Relaxed point defects in V3GaC (Cmcm)

Each is one defect in a periodic cell, named by the atoms that it adds and removes. Nearby atoms may have rearranged, and its site needn't be the most stable one. Unless it was free, the lattice is the bulk crystal's, which may come from another functional.

Nb in place of one V atom (C16Ga16NbV47), relaxed in r2SCAN:
80
Lattice="5.9421 0 -7.9382 -5.9421 0 -7.9382 0 10.1712 0" pbc="T T T"
V 0 3.759 -15.531
Nb 0 0.449 -13.892
V -1.482 5.479 -13.892
V 1.482 5.479 -13.892
Ga 0 7.59 -13.892
V 0 3.759 -12.253
V -1.49 8.855 -12.199
V 1.49 8.855 -12.199
C -1.482 5.078 -11.909
C 1.482 5.078 -11.909
C 0 10.158 -11.813
V -1.495 1.306 -11.555
V 1.495 1.306 -11.555
V -2.965 6.392 -11.584
V 0 6.381 -11.576
V 2.965 6.392 -11.584
Ga -2.971 2.596 -9.923
Ga 0 2.598 -9.915
Ga 2.971 2.596 -9.923
V -1.483 4.687 -9.925
V 1.483 4.687 -9.925
Ga -1.488 7.662 -9.912
Ga 1.488 7.662 -9.912
V 0 9.746 -9.877
V -2.971 9.76 -9.923
V 2.971 9.76 -9.923
V -4.447 1.306 -8.29
V -1.484 1.303 -8.269
V 1.484 1.303 -8.269
V 4.447 1.306 -8.29
V -2.977 6.392 -8.261
V 0 6.396 -8.259
V 2.977 6.392 -8.261
C 0 0 -7.915
C -4.46 5.078 -7.936
C -1.481 5.095 -7.94
C 1.481 5.095 -7.94
C 4.46 5.078 -7.936
C -2.969 10.169 -7.941
C 2.969 10.169 -7.941
V -2.957 3.793 -7.631
V 0 3.787 -7.603
V 2.957 3.793 -7.631
V -4.452 8.855 -7.647
V -1.488 8.862 -7.6
V 1.488 8.862 -7.6
V 4.452 8.855 -7.647
V -2.952 0.386 -5.954
V 0 0.417 -5.954
V 2.952 0.386 -5.954
Ga -4.378 2.542 -5.954
Ga -1.491 2.503 -5.954
Ga 1.491 2.503 -5.954
Ga 4.378 2.542 -5.954
V -1.49 5.496 -5.954
V 1.49 5.496 -5.954
Ga -2.988 7.586 -5.954
Ga 0 7.58 -5.954
Ga 2.988 7.586 -5.954
V -2.957 3.793 -4.276
V 0 3.787 -4.305
V 2.957 3.793 -4.276
V -1.488 8.862 -4.308
V 1.488 8.862 -4.308
C 0 0 -3.992
C -1.481 5.095 -3.968
C 1.481 5.095 -3.968
C -2.969 10.169 -3.966
C 2.969 10.169 -3.966
V -1.484 1.303 -3.638
V 1.484 1.303 -3.638
V 0 6.396 -3.648
Ga 0 2.598 -1.993
V -1.483 4.687 -1.982
V 1.483 4.687 -1.982
Ga -1.488 7.662 -1.995
Ga 1.488 7.662 -1.995
V 0 9.746 -2.03
V 0 6.381 -0.331
C 0 10.158 -0.094

Nb in place of one Ga atom (C16Ga15NbV48, net moment 0.3 μB), relaxed in r2SCAN:
80
Lattice="5.9421 0 -7.9382 -5.9421 0 -7.9382 0 10.1712 0" pbc="T T T"
V 0 3.715 -15.549
V 0 0.485 -13.892
V -1.468 5.352 -13.892
V 1.468 5.352 -13.892
Nb 0 7.454 -13.892
V 0 3.715 -12.234
V -1.487 8.936 -12.241
V 1.487 8.936 -12.241
C 0 0.043 -11.906
C -1.487 5.036 -11.9
C 1.487 5.036 -11.9
V -1.489 1.332 -11.568
V 1.489 1.332 -11.568
V 0 6.32 -11.565
V -2.948 6.383 -11.59
V 2.948 6.383 -11.59
Ga -2.971 2.579 -9.923
Ga 0 2.586 -9.9
Ga 2.971 2.579 -9.923
V -1.487 4.667 -9.913
V 1.487 4.667 -9.913
Ga -4.458 7.684 -9.917
Ga -1.484 7.684 -9.929
Ga 1.484 7.684 -9.929
Ga 4.458 7.684 -9.917
V -2.971 9.79 -9.923
V 0 9.795 -9.916
V 2.971 9.79 -9.923
V -4.454 1.332 -8.278
V -1.48 1.31 -8.26
V 1.48 1.31 -8.26
V 4.454 1.332 -8.278
V -2.994 6.383 -8.255
V 2.994 6.383 -8.255
V 0 6.416 -8.235
C -2.959 0.021 -7.94
C 2.959 0.021 -7.94
C -4.456 5.036 -7.945
C 4.456 5.036 -7.945
C -1.485 5.109 -7.937
C 1.485 5.109 -7.937
C 0 10.162 -7.93
V -2.939 3.767 -7.638
V 0 3.808 -7.612
V 2.939 3.767 -7.638
V -4.455 8.936 -7.604
V -1.494 8.86 -7.599
V 1.494 8.86 -7.599
V 4.455 8.936 -7.604
V -2.967 0.401 -5.954
V 0 0.399 -5.954
V 2.967 0.401 -5.954
Ga -4.41 2.512 -5.954
Ga -1.468 2.507 -5.954
Ga 1.468 2.507 -5.954
Ga 4.41 2.512 -5.954
V -1.503 5.523 -5.954
V 1.503 5.523 -5.954
Ga -3.067 7.565 -5.954
Ga 0 7.595 -5.954
Ga 3.067 7.565 -5.954
V -2.939 3.767 -4.269
V 0 3.808 -4.295
V 2.939 3.767 -4.269
V -1.494 8.86 -4.308
V 1.494 8.86 -4.308
C -2.959 0.021 -3.967
C 2.959 0.021 -3.967
C -1.485 5.109 -3.971
C 1.485 5.109 -3.971
C 0 10.162 -3.977
V 0 6.416 -3.673
V -1.48 1.31 -3.647
V 1.48 1.31 -3.647
Ga 0 2.586 -2.007
V -1.487 4.667 -1.994
V 1.487 4.667 -1.994
V 0 9.795 -1.992
V 0 6.32 -0.342
C 0 0.043 -0.001

Nb in place of one C atom (C15Ga16NbV48), relaxed in r2SCAN:
80
Lattice="5.9421 0 -7.9382 -5.9421 0 -7.9382 0 10.1712 0" pbc="T T T"
V 0.003 3.757 -15.461
Nb 0.003 9.824 -14.688
Ga 0.003 7.398 -13.866
V 0.003 1.275 -13.408
V 0.003 3.752 -12.342
V -1.451 8.964 -12.294
V 1.458 8.964 -12.295
C -1.498 5.041 -11.979
C 1.505 5.041 -11.979
C -2.979 0.04 -11.887
C 0.003 0.06 -11.791
V -2.954 6.348 -11.608
V 0.003 6.291 -11.579
V 2.96 6.348 -11.608
V -1.538 1.341 -11.465
V 1.545 1.341 -11.465
V -1.481 4.689 -9.979
V 1.487 4.689 -9.979
Ga -1.465 7.691 -10.014
Ga 1.471 7.691 -10.014
Ga -2.997 2.598 -9.859
Ga 0.003 2.617 -9.88
Ga 3.003 2.598 -9.859
V -2.983 9.746 -9.917
V 2.989 9.746 -9.917
V 0.003 9.799 -9.857
V -4.419 1.274 -8.271
V -1.48 1.258 -8.268
V 1.486 1.258 -8.268
V 4.426 1.274 -8.271
V -2.972 6.441 -8.349
V 2.979 6.44 -8.349
V 0.003 6.458 -8.298
C -4.443 5.084 -8.007
C 4.449 5.084 -8.007
C -1.448 5.15 -8.016
C 1.454 5.15 -8.016
C -2.963 10.105 -7.928
C 2.969 10.105 -7.928
C 0.003 10.162 -7.874
V -4.274 8.564 -7.766
V 4.28 8.565 -7.766
V -2.9 3.874 -7.689
V 2.906 3.874 -7.689
V 0.003 3.82 -7.614
V -1.451 8.817 -7.639
V 1.458 8.817 -7.639
V -3.014 0.353 -5.965
V 3.02 0.353 -5.965
Ga -1.491 2.495 -5.996
Ga 1.497 2.495 -5.996
Ga -4.16 2.676 -6.017
Ga 4.166 2.676 -6.017
V -4.405 5.427 -6.018
V 4.411 5.427 -6.018
V -1.465 5.476 -6.011
V 1.471 5.476 -6.011
V 0.003 0.413 -5.911
Ga -2.926 7.562 -5.914
Ga 0.003 7.585 -5.944
Ga 2.932 7.562 -5.914
V 0.003 3.727 -4.316
V -1.465 8.944 -4.327
V 1.471 8.944 -4.327
V -2.9 3.761 -4.215
V 2.906 3.761 -4.215
C -1.469 5.075 -4.025
C 1.475 5.075 -4.025
C -2.957 0.04 -3.949
C 0.003 0.041 -3.862
V 0.003 6.337 -3.72
V -1.483 1.356 -3.645
V 1.489 1.356 -3.645
Ga -1.444 7.647 -2.137
Ga 1.45 7.647 -2.137
V -1.463 4.673 -2.03
V 1.47 4.673 -2.03
Ga 0.003 2.562 -1.932
V 0.003 9.811 -1.836
V 0.003 6.357 -0.436
